Relaxed structures: amorphous Sb37Si20Ge13Te30

A learned potential made each cell by melting and quenching, and DFT then relaxed it at 0 K.

A cell of the glass, with its volume free (Ge13Sb36Si20Te30), relaxed in r2SCAN+rVV10:
99
Lattice="14.4907 0 0 0 14.4907 0 0 0 14.4907" pbc="T T T"
Te 13.438 10.402 0.069
Si 14.265 3.277 0.298
Sb 7.194 6.422 0.441
Te 9.316 8.372 0.673
Te 6.051 12.898 1.295
Ge 6.56 2.428 1.5
Te 1.784 8.214 1.536
Sb 12.292 14.06 1.458
Sb 12.054 3.2 1.689
Sb 8.572 4.241 1.707
Sb 2.42 14.471 1.739
Si 7.647 0.313 1.787
Si 3.304 4.468 1.818
Sb 10.9 11.448 1.767
Sb 0.288 12.524 2.12
Si 1.14 3.575 2.164
Te 5.757 9.469 2.353
Te 12.381 5.955 2.464
Sb 2.877 10.664 2.713
Si 3.076 6.555 2.879
Si 4.973 3.4 3.076
Ge 1.581 1.696 3.576
Si 14.429 5 3.596
Te 4.475 13.432 3.562
Si 5.114 7.336 3.659
Te 13.253 9.391 3.849
Si 8.481 14.178 3.876
Sb 8.947 11.605 3.975
Te 6.433 5.205 4.166
Te 10.747 0.625 4.405
Si 1.56 6.318 4.605
Ge 13.571 12.111 4.554
Te 9.654 7.553 5.002
Sb 3.646 2.394 5.131
Sb 14.132 0.936 5.256
Si 0.717 8.403 5.321
Si 2.319 10.171 5.293
Te 6.964 0.893 5.419
Sb 13.432 3.719 5.63
Sb 11.06 12.534 5.808
Ge 5.368 7.925 5.944
Ge 11.561 9.362 6.013
Ge 2.552 4.705 6.11
Sb 10.464 3.964 6.19
Te 0.969 11.983 6.408
Sb 6.364 11.772 6.534
Si 7.705 7.847 6.645
Ge 4.37 10.03 6.569
Te 13.621 7.969 7.255
Te 7.686 3.557 7.487
Ge 0.836 3.661 7.542
Sb 1.351 1.046 7.558
Sb 4.342 6.049 7.585
Te 11.48 1.945 7.899
Sb 10.752 6.218 8.112
Ge 8.08 6.06 8.232
Sb 8.007 9.982 8.15
Te 5.158 0.811 8.452
Te 9.043 14.074 8.707
Si 5.539 12.847 8.805
Sb 2.338 7.701 8.947
Si 4.092 9.618 8.877
Te 13.068 13.04 8.86
Ge 9.263 2.351 9.534
Te 3.34 11.902 9.699
Si 6.182 9.026 9.847
Sb 0.391 4.388 10.114
Sb 6.221 6.403 10.116
Te 3.193 3.681 10.253
Te 11.374 4.489 10.314
Si 11.078 13.56 10.258
Sb 3.276 0.879 10.572
Sb 14.399 1.537 10.593
Sb 14.48 10.556 10.596
Te 7.363 12.78 10.644
Sb 10.435 9.543 10.666
Sb 12.937 8.103 10.865
Te 3.062 7.231 11.637
Sb 11.695 1.202 11.68
Te 7.267 3.047 11.935
Si 10.875 11.816 11.871
Sb 8.157 6.147 12.248
Sb 6.524 10.169 12.216
Si 13.143 11.827 12.49
Ge 8.747 8.719 12.558
Ge 10.763 5.563 12.659
Sb 1.255 9.218 12.852
Te 4.616 0.306 13.032
Te 0.21 5.376 13.41
Ge 13.118 14.119 13.371
Sb 0.794 1.219 13.48
Sb 12.595 7.316 13.677
Te 3.25 11.09 13.681
Si 5.648 2.518 13.751
Te 4.02 4.507 13.871
Sb 10.194 3.332 13.992
Sb 9.175 11.916 13.963
Sb 4.726 8.677 14.079
Te 9.282 0.232 14.311

A cell of the glass, with its volume free (Ge13Sb38Si20Te30), relaxed in r2SCAN+rVV10:
101
Lattice="14.7074 0 0 0 14.7074 0 0 0 14.7074" pbc="T T T"
Si 5.867 2.308 0.183
Sb 1.553 12.754 0.292
Ge 1.451 1.84 0.362
Si 12.958 0.348 0.685
Si 8.862 4.397 0.708
Si 6.887 5.736 0.683
Sb 10.459 7.535 0.69
Si 8.095 2.15 0.833
Te 11.064 11.702 1.117
Te 6.946 12.572 1.077
Ge 2.654 3.729 1.349
Si 10.865 14.229 1.269
Ge 12.74 4.226 1.379
Ge 14.309 6.19 1.436
Ge 8.363 8.736 1.861
Si 14.688 0.959 2.123
Si 4.574 2.513 2.099
Sb 12.844 8.364 2.145
Ge 8.793 11.151 2.303
Te 10.473 4.638 2.679
Sb 3.58 7.385 2.672
Ge 5.84 5.973 2.83
Sb 3.821 0.161 2.91
Si 8.088 1.221 2.963
Ge 6.41 14.189 3.064
Sb 1.391 5.131 3.217
Sb 5.029 9.835 3.234
Te 13.948 2.996 3.471
Te 10.367 0.357 3.606
Si 5.483 3.793 3.788
Te 0.852 9.322 3.767
Sb 2.747 11.405 4.023
Te 0.029 13.973 4.005
Sb 7.879 7.167 4.105
Te 7.711 2.993 4.702
Te 8.927 11.543 4.9
Te 6.35 12.753 5.211
Te 12.066 11.418 5.352
Sb 3.905 0.693 5.74
Sb 3.668 3.608 5.665
Te 11.205 7.68 5.653
Te 6.156 8.887 5.721
Ge 1.269 0.248 6.149
Te 11.262 3.584 6.14
Ge 0.244 8.492 6.179
Sb 4.043 7.005 6.364
Te 0.04 5.872 6.511
Si 12.792 9.415 6.673
Sb 3.254 11.568 6.87
Si 12.241 5.767 6.976
Te 9.312 0.018 7.516
Te 0.359 2.252 7.573
Sb 5.838 3.471 7.56
Te 0.784 12.781 7.572
Sb 12.287 1.394 7.656
Sb 2.356 8.913 7.779
Te 7.795 6.993 8.136
Te 9.133 10.318 8.241
Si 5.538 5.941 8.298
Sb 11.215 12.247 8.286
Te 13.023 9.942 9.094
Sb 3.914 2.093 9.208
Sb 9.29 4.402 9.28
Sb 11.293 6.501 9.312
Te 6.341 13.187 9.347
Te 5.256 9.382 9.762
Te 2.539 4.42 9.984
Sb 9.089 0.375 10.289
Sb 11.228 2.362 10.367
Sb 3.986 11.902 10.368
Si 4.626 5.776 10.455
Sb 1.364 7.958 10.464
Sb 7.945 11.205 10.632
Te 13.3 5.18 10.723
Sb 6.105 1.967 11.026
Te 10.461 12.669 11.23
Te 2.187 0.003 11.298
Si 3.879 7.843 11.364
Sb 14.163 0.56 11.499
Te 1.063 10.552 11.546
Si 8.375 5.245 11.579
Si 6.172 4.477 11.722
Sb 8.202 7.849 11.856
Sb 10.905 8.563 12.694
Te 4.894 11.525 12.992
Ge 10.725 2.315 13.051
Sb 0.048 2.921 13.052
Sb 12.002 5.922 13.161
Sb 5.441 0.283 13.347
Si 9.791 4.502 13.266
Sb 13.765 13.318 13.621
Sb 3.103 4.81 13.694
Ge 2.798 0.114 13.829
Sb 0.576 7.126 13.78
Ge 2.55 10.547 13.783
Si 5.614 4.418 13.963
Sb 9.213 0.329 14.056
Sb 3.406 7.741 14.232
Si 12.642 2.447 14.431
Sb 6.788 8.145 14.453
Te 13.97 9.557 14.513

A cell of the glass, with its volume free (Ge13Sb36Si20Te30), relaxed in r2SCAN+rVV10:
99
Lattice="14.6084 0 0 0 14.6084 0 0 0 14.6084" pbc="T T T"
Ge 7.605 6.957 0.021
Sb 4.907 12.985 0.36
Te 0.983 3.818 0.519
Sb 2.665 6.652 0.575
Te 4.731 8.677 1.095
Sb 11.88 5.657 1.349
Ge 8.563 13.496 1.478
Sb 6.969 11.395 1.583
Sb 3.254 2.638 1.714
Sb 4.752 5.126 1.828
Sb 1.063 14.256 1.833
Te 6.905 0.894 1.998
Si 10.457 9.432 2.005
Te 13.705 12.23 2.116
Si 11.913 13.998 2.059
Ge 8.631 7.771 2.196
Te 12.843 8.382 2.155
Sb 8.691 3.726 2.67
Te 3.207 12.788 2.89
Sb 12.626 1.779 2.953
Si 9.995 5.987 3.092
Si 10.101 13.221 3.293
Ge 10.382 10.926 3.909
Te 1.201 5.154 4.048
Sb 6.721 8.434 4.034
Te 1.887 9.357 4.004
Si 10.277 2.199 4.123
Sb 6.153 11.925 4.338
Sb 3.838 6.014 4.436
Sb 6.614 0.19 4.721
Si 12.798 8.152 4.733
Ge 9.257 0.154 4.875
Si 11.072 6.592 5.074
Ge 8.278 10.409 5.058
Te 13.827 0.495 5.203
Te 4.535 3.357 5.165
Ge 0.505 7.424 5.169
Sb 7.252 3.91 5.255
Sb 12.55 10.63 5.544
Te 12.746 4.803 5.752
Ge 7.243 6.546 5.917
Si 11.035 3.021 6.186
Si 2.055 9.983 6.46
Si 9.405 7.206 6.61
Te 0.759 12.129 6.935
Si 12.142 1.127 6.967
Ge 9.095 9.526 7.175
Sb 10.238 13.974 7.195
Te 4.299 10.766 7.364
Te 3.381 0.53 7.577
Sb 1.31 7.798 7.767
Si 11.36 9.915 7.837
Sb 7.481 3.03 8.119
Si 2.891 12.763 8.15
Ge 10.026 3.836 8.206
Te 0.347 3.3 8.405
Sb 6.355 7.11 8.452
Te 6.871 13.323 8.516
Si 10.051 6.215 8.58
Si 8.499 0.631 8.725
Te 12.216 7.649 8.815
Si 13.075 1.757 9.006
Ge 3.71 7.03 9.022
Sb 7.222 9.838 9.044
Sb 3.39 4.352 9.292
Te 11.358 11.782 9.608
Ge 1.941 1.554 9.716
Te 0.412 9.984 9.86
Te 14.373 14.422 10.045
Sb 11.27 2.961 10.437
Sb 8.331 6.324 10.546
Te 5.788 3.532 10.605
Te 2.947 12.583 10.68
Sb 5.278 14.311 10.73
Sb 9.784 0.557 10.998
Sb 9.147 9.017 11.027
Te 0.096 6.05 11.32
Si 3.57 7.941 11.339
Si 2.276 4.772 11.61
Si 1.242 8.318 11.601
Sb 13.214 11.201 11.733
Sb 5.083 10.036 11.751
Te 6.892 12.953 12.562
Te 8.327 2.312 12.698
Sb 1.755 2.481 12.663
Sb 12.314 8.655 12.748
Ge 13.485 14.221 12.736
Si 3.699 6.138 12.821
Te 13.013 2.336 13.231
Sb 5.858 4.756 13.286
Sb 7.451 9.357 13.311
Sb 4.452 2.146 13.725
Te 1.438 13.755 13.69
Te 10.119 6.093 13.814
Te 0.401 9.323 13.801
Sb 3.473 10.617 14.107
Te 10.697 10.475 14.292
Sb 10.604 13.996 14.381
Sb 10.469 2.247 14.557

A cell of the glass, with its volume free (Ge13Sb38Si20Te30), relaxed in r2SCAN+rVV10:
101
Lattice="14.5502 0 0 0 14.5502 0 0 0 14.5502" pbc="T T T"
Sb 8.624 2.614 0.03
Te 6.147 6.058 0.289
Sb 5.776 1.633 0.376
Sb 10.176 10.01 0.483
Te 2.142 2.62 0.753
Sb 7.368 9.886 1.272
Te 2.036 6.37 1.42
Si 4.305 7.486 1.42
Sb 14.22 12.913 1.367
Sb 11.671 14.276 1.383
Si 10.248 5.578 1.859
Sb 3.56 13.328 1.919
Ge 7.759 12.495 2.039
Sb 4.512 3.654 2.084
Ge 7.893 5.903 2.342
Sb 10.428 11.982 2.648
Sb 9.343 1.818 2.734
Te 13.522 3.402 2.685
Te 11.378 7.63 2.673
Sb 6.061 0.053 2.763
Sb 1.896 10.675 2.764
Sb 1.751 0.814 2.907
Si 11.056 3.745 3.133
Sb 0.452 8.187 3.186
Ge 7.522 8.142 3.359
Sb 4.648 10.442 3.542
Te 12.97 10.513 3.606
Sb 7.306 3.777 3.884
Sb 4.938 7.665 4.005
Sb 3.821 2.105 4.467
Sb 13.668 13.477 4.622
Sb 9.416 9.481 4.745
Si 14.399 3.266 5.085
Te 2.139 4.377 5.137
Ge 1.18 11.836 5.106
Si 10.844 3.825 5.476
Te 7.045 12.724 5.622
Si 4.722 11.65 5.823
Te 3.087 13.545 5.83
Sb 8.792 5.362 5.872
Te 1.298 7.762 5.915
Sb 10.401 1.33 6.202
Te 0.102 1.044 6.334
Sb 11.55 8.118 6.292
Te 12.933 4.705 6.583
Te 11.736 12.252 6.595
Ge 0.744 10.17 6.897
Ge 8.192 9.589 7.143
Sb 7.666 1.458 7.195
Te 5.852 8.353 7.302
Si 12.939 10.09 7.454
Te 5.483 4.801 7.716
Si 4.494 10.433 7.816
Si 7.875 3.982 7.856
Ge 7.748 11.821 7.973
Ge 4.562 2.299 8.11
Te 2.001 3.06 8.517
Sb 11.982 1.47 8.642
Sb 9.685 7.972 8.562
Sb 2.831 7.095 8.732
Si 2.405 9.74 8.666
Te 0.752 13.375 8.901
Si 11.509 13.453 8.864
Si 5.814 11.592 9.339
Si 9.294 12.888 9.44
Te 0.171 6.576 9.563
Ge 8.194 0.465 9.672
Te 4.422 13.64 9.81
Si 8.993 4.074 9.955
Sb 13.218 10.015 10.058
Si 13.29 12.592 10.109
Te 11.13 5.47 10.24
Ge 9.987 1.934 10.416
Si 10.707 9.511 10.401
Ge 5.262 2.726 10.568
Sb 7.125 7.717 10.587
Sb 1.63 1.614 10.934
Te 2.197 10.817 10.964
Sb 13.709 3.259 11.127
Si 9.204 11.198 11.127
Te 4.213 6.997 11.324
Sb 6.267 0.395 11.469
Sb 6.704 10.436 11.512
Te 7.12 4.325 11.65
Si 10.887 7.593 11.752
Sb 0.458 5.634 12.194
Te 3.449 3.438 12.312
Ge 13.354 13.19 12.434
Sb 2.213 8.566 12.706
Ge 10.407 1.384 12.841
Sb 8.715 7.502 13.155
Si 9.692 11.951 13.293
Te 12.803 7.112 13.412
Si 11.206 13.719 13.436
Te 3.216 13.365 13.639
Sb 0.653 0.152 13.724
Te 12.72 2.502 13.68
Te 13.729 10.973 13.835
Sb 10.269 4.997 13.864
Te 7.677 13.302 14.077
Te 4.147 9.6 14.538

A cell of the glass, with its volume free (Ge13Sb36Si20Te30), relaxed in r2SCAN+rVV10:
99
Lattice="14.4644 0 0 0 14.4644 0 0 0 14.4644" pbc="T T T"
Ge 8.62 8.965 0.006
Ge 8.35 12.919 0.159
Te 12.012 3.787 0.378
Te 4.678 4.042 0.455
Te 5.944 14.359 0.608
Ge 2.076 3.564 0.924
Sb 12.984 11.912 0.868
Si 10.508 1.834 0.962
Sb 4.726 11.713 1.053
Si 3.988 6.32 1.299
Te 9.257 6.823 1.394
Te 8.283 2.893 1.498
Sb 11.916 7.775 1.502
Sb 1.087 10.69 1.526
Te 7.18 10.458 1.751
Sb 0.32 1.398 1.868
Te 1.736 5.843 2.415
Sb 11.064 10.39 2.438
Ge 13.155 13.861 2.653
Si 11.125 0.618 2.838
Te 5.883 7.005 2.831
Te 9.111 13.429 2.812
Sb 2.372 14.031 3.005
Sb 6.998 0.895 3.227
Sb 13.759 3.56 3.5
Te 0.578 9.218 3.965
Sb 6.14 4.459 4.06
Sb 3.496 8.835 4.094
Sb 3.338 2.019 4.259
Si 0.229 13.375 4.426
Te 11.444 2.315 4.691
Te 8.826 5.106 4.793
Te 6.271 12.575 4.891
Te 7.938 9.087 5.334
Ge 0.944 2.564 5.36
Te 12.003 7.728 5.404
Sb 11.444 10.508 5.366
Ge 14.054 11.24 5.375
Sb 3.77 11.528 5.405
Sb 8.608 1.51 6.042
Sb 10.078 13.433 6.101
Ge 0.215 0.379 6.267
Ge 4.857 5.302 6.28
Si 3.373 7.237 6.27
Si 8.512 6.919 6.555
Te 0.955 6.339 6.674
Ge 4.138 1.504 6.762
Si 1.42 3.911 7.291
Si 10.712 7.08 7.511
Si 7.359 10.322 7.468
Sb 12.353 0.001 7.593
Te 11.732 4.732 7.559
Si 6.706 5.926 7.64
Ge 4.951 10.652 7.623
Si 3.696 3.69 7.679
Sb 2.408 14.172 7.723
Sb 6.455 0.556 7.82
Te 0.413 10.864 7.906
Ge 9.689 3.1 7.971
Ge 9.03 11.971 8.101
Sb 3.649 8.523 8.555
Si 7.719 4.162 8.786
Si 12.847 12.183 8.772
Si 10.927 10.808 9.123
Te 14.45 2.902 9.171
Si 5.808 7.261 9.286
Sb 4.596 12.675 9.314
Si 11.458 8.478 9.372
Te 7.827 8.821 9.511
Si 6.375 2.494 9.672
Ge 1.781 1.059 9.939
Te 10.666 1.592 9.929
Si 4.391 3.73 9.917
Sb 14.064 7.962 10.005
Sb 8.352 13.424 10.32
Sb 8.878 5.324 10.729
Si 5.072 5.758 10.948
Sb 2.524 11.377 10.895
Te 13.115 13.158 11.123
Si 1.104 13.57 11.219
Te 6.391 11.465 11.316
Te 10.133 11.458 11.481
Te 12.878 5.973 11.649
Sb 10.539 7.58 11.708
Sb 3.293 2.255 11.794
Te 2.93 6.69 11.925
Sb 6.908 2.064 12.166
Sb 9.618 2.943 12.153
Te 14.312 9.869 12.236
Sb 6.827 5.112 12.756
Te 6.726 8.237 12.844
Sb 4.292 12.817 12.787
Sb 1.097 3.876 12.855
Te 10.44 0.058 13.641
Sb 13.761 1.743 13.628
Sb 11.344 9.573 13.678
Te 1.428 13.831 13.715
Sb 3.697 8.356 14.094
Sb 0.687 8.209 14.459

A cell of the glass, with its volume free (Ge13Sb38Si20Te30), relaxed in r2SCAN+rVV10:
101
Lattice="14.6614 0 0 0 14.6614 0 0 0 14.6614" pbc="T T T"
Ge 9.25 13.885 0.163
Te 11.79 10.955 0.487
Ge 5.939 9.381 0.664
Sb 2.391 11.358 0.713
Te 4.293 7.354 0.953
Te 12.911 4.938 1.236
Te 9.688 7.963 1.447
Sb 4.264 14.029 1.464
Sb 8.982 3.493 1.631
Sb 11.144 0.205 1.855
Si 4.469 3.592 1.964
Ge 6.637 4.742 1.997
Sb 2.222 5.077 2.083
Sb 8.235 12.236 2.124
Te 0.206 13.581 2.084
Te 1.022 9.457 2.391
Sb 0.586 2.71 2.503
Si 6.414 10.257 2.888
Sb 6.717 14.635 2.892
Sb 10.731 5.421 3.009
Si 12.074 11.054 2.989
Ge 7.882 8.368 3.325
Si 14.374 11.438 3.317
Si 10.041 1.961 3.478
Ge 10.545 12.835 3.531
Si 6.797 6.24 3.89
Sb 2.349 0.941 3.96
Sb 4.585 2.7 4.435
Te 12.039 3.232 4.39
Te 3.39 12.28 4.479
Te 13.101 7.356 4.607
Si 11.615 9.382 4.579
Sb 4.403 9.332 4.779
Te 2.924 5.032 5.017
Si 4.87 6.716 5.144
Si 9.358 9.023 5.128
Te 5.545 13.814 5.352
Sb 8.532 5.12 5.5
Te 9.019 1.05 5.633
Te 8.178 11.218 5.677
Te 13.123 14.577 5.701
Si 10.747 13.778 5.751
Sb 0.179 11.986 5.862
Te 1.734 9.033 6.21
Te 1.696 1.76 6.605
Te 12.261 10.742 6.629
Si 9.03 7.378 6.751
Sb 14.56 4.785 7.215
Sb 6.649 3.854 7.37
Ge 5.429 6.203 7.401
Sb 5.589 10.096 7.396
Sb 13.383 7.429 7.524
Ge 9.604 12.586 7.588
Si 7.039 7.898 7.928
Si 10.879 6.754 8.095
Si 3.288 9.042 8.217
Te 10.566 4.209 8.353
Sb 1.099 14.255 8.357
Te 3.732 13.424 8.532
Si 3.529 6.794 8.756
Te 7.973 14.327 8.798
Sb 13.308 2.863 9.016
Si 1.654 5.432 9.053
Sb 9.864 10.508 9.313
Sb 3.151 3.339 9.405
Te 0.027 10.84 9.414
Te 12.412 13.75 9.741
Sb 6.886 4.639 10.204
Ge 2.468 10.223 10.165
Te 1.058 1.736 10.4
Ge 0.134 6.815 10.39
Sb 7.633 7.395 10.444
Sb 10.562 7.457 10.586
Te 7.372 10.788 10.698
Si 10.75 4.881 10.838
Ge 3.9 12.213 10.946
Sb 10.684 0.904 11.09
Si 7.842 13.236 11.081
Sb 4.359 7.018 11.228
Ge 11.382 11.811 11.177
Si 12.793 3.856 11.41
Sb 13.361 9.966 11.711
Te 1.869 8.235 11.947
Te 8.81 3.89 12.115
Sb 4.006 4.241 12.053
Sb 5.803 14.49 12.055
Te 1.908 13.523 12.175
Si 14.245 5.444 12.302
Ge 9.855 13.381 12.439
Te 12.399 1.989 13.065
Sb 4.387 10.42 13.441
Sb 0.276 11.685 13.465
Sb 1.643 4.593 13.692
Te 12.766 6.84 13.836
Sb 7.98 8.284 13.913
Te 7.612 1.14 14.087
Sb 5.964 12.649 14.196
Sb 6.347 5.892 14.261
Sb 1.338 1.832 14.483
Ge 13.106 13.335 14.643
Sb 4.232 1.866 14.656
